Relaxed structures: Mg2VNi9

In Mg2VNi9, one V atom in 4 was replaced by Ti or Ta. All runs used one cell of 48 atoms, in which the atoms and the lattice relaxed.

Mg2VNi9 (P4/mmm), spin-polarized, relaxed in r2SCAN:
{"group": "P4/mmm", "cell": {"a": 3.571, "c": 10.727}, "sites": [["Mg", "2g", 0, 0, 0.3304], ["Ni", "1c", 0.5, 0.5, 0], ["Ni", "2e", 0, 0.5, 0.5], ["Ni", "2h", 0.5, 0.5, 0.3296], ["Ni", "4i", 0, 0.5, 0.1568], ["V", "1a", 0, 0, 0]]}

Mg2VNi9 (P4/mmm), spin-polarized, relaxed in PBEsol:
{"group": "P4/mmm", "cell": {"a": 3.562, "c": 10.689}, "sites": [["Mg", "2g", 0, 0, 0.3304], ["Ni", "1c", 0.5, 0.5, 0], ["Ni", "2e", 0, 0.5, 0.5], ["Ni", "2h", 0.5, 0.5, 0.3293], ["Ni", "4i", 0, 0.5, 0.1565], ["V", "1a", 0, 0, 0]]}

Ti substituting for V in Mg2VNi9 (P4/mmm), 1 in 4, spin-polarized, relaxed in r2SCAN:
{"group": "I4/mmm", "cell": {"a": 7.153, "c": 21.479}, "sites": [["Mg", "4e", 0, 0, 0.1647], ["Mg", "4e", 0, 0, 0.3346], ["Mg", "8g", 0, 0.5, 0.1659], ["Ni", "8h", 0.2475, 0.2475, 0.5], ["Ni", "16m", 0.2498, 0.2498, 0.3351], ["Ni", "16n", 0, 0.2494, 0.2498], ["Ni", "16n", 0, 0.2495, 0.4211], ["Ni", "16n", 0, 0.2539, 0.0794], ["Ti", "2a", 0, 0, 0], ["V", "2b", 0, 0, 0.5], ["V", "4c", 0, 0.5, 0]]}

Ti substituting for V in Mg2VNi9 (P4/mmm), 1 in 4, spin-polarized, relaxed in PBEsol:
{"group": "I4/mmm", "cell": {"a": 7.136, "c": 21.395}, "sites": [["Mg", "4e", 0, 0, 0.1646], ["Mg", "4e", 0, 0, 0.3346], ["Mg", "8g", 0, 0.5, 0.1659], ["Ni", "8h", 0.2474, 0.2474, 0.5], ["Ni", "16m", 0.2498, 0.2498, 0.3352], ["Ni", "16n", 0, 0.2493, 0.2498], ["Ni", "16n", 0, 0.2496, 0.4213], ["Ni", "16n", 0, 0.2538, 0.0792], ["Ti", "2a", 0, 0, 0], ["V", "2b", 0, 0, 0.5], ["V", "4c", 0, 0.5, 0]]}

Ta substituting for V in Mg2VNi9 (P4/mmm), 1 in 4, spin-polarized, relaxed in r2SCAN:
{"group": "I4/mmm", "cell": {"a": 7.165, "c": 21.504}, "sites": [["Mg", "4e", 0, 0, 0.1644], ["Mg", "4e", 0, 0, 0.3346], ["Mg", "8g", 0, 0.5, 0.1666], ["Ni", "8h", 0.2467, 0.2467, 0.5], ["Ni", "16m", 0.2494, 0.2494, 0.3348], ["Ni", "16n", 0, 0.2488, 0.2498], ["Ni", "16n", 0, 0.2492, 0.421], ["Ni", "16n", 0, 0.2562, 0.0801], ["Ta", "2a", 0, 0, 0], ["V", "2b", 0, 0, 0.5], ["V", "4c", 0, 0.5, 0]]}

Ta substituting for V in Mg2VNi9 (P4/mmm), 1 in 4, spin-polarized, relaxed in PBEsol:
{"group": "I4/mmm", "cell": {"a": 7.148, "c": 21.427}, "sites": [["Mg", "4e", 0, 0, 0.1645], ["Mg", "4e", 0, 0, 0.3346], ["Mg", "8g", 0, 0.5, 0.1666], ["Ni", "8h", 0.2467, 0.2467, 0.5], ["Ni", "16m", 0.2494, 0.2494, 0.3349], ["Ni", "16n", 0, 0.2488, 0.2497], ["Ni", "16n", 0, 0.2493, 0.4212], ["Ni", "16n", 0, 0.2563, 0.0799], ["Ta", "2a", 0, 0, 0], ["V", "2b", 0, 0, 0.5], ["V", "4c", 0, 0.5, 0]]}
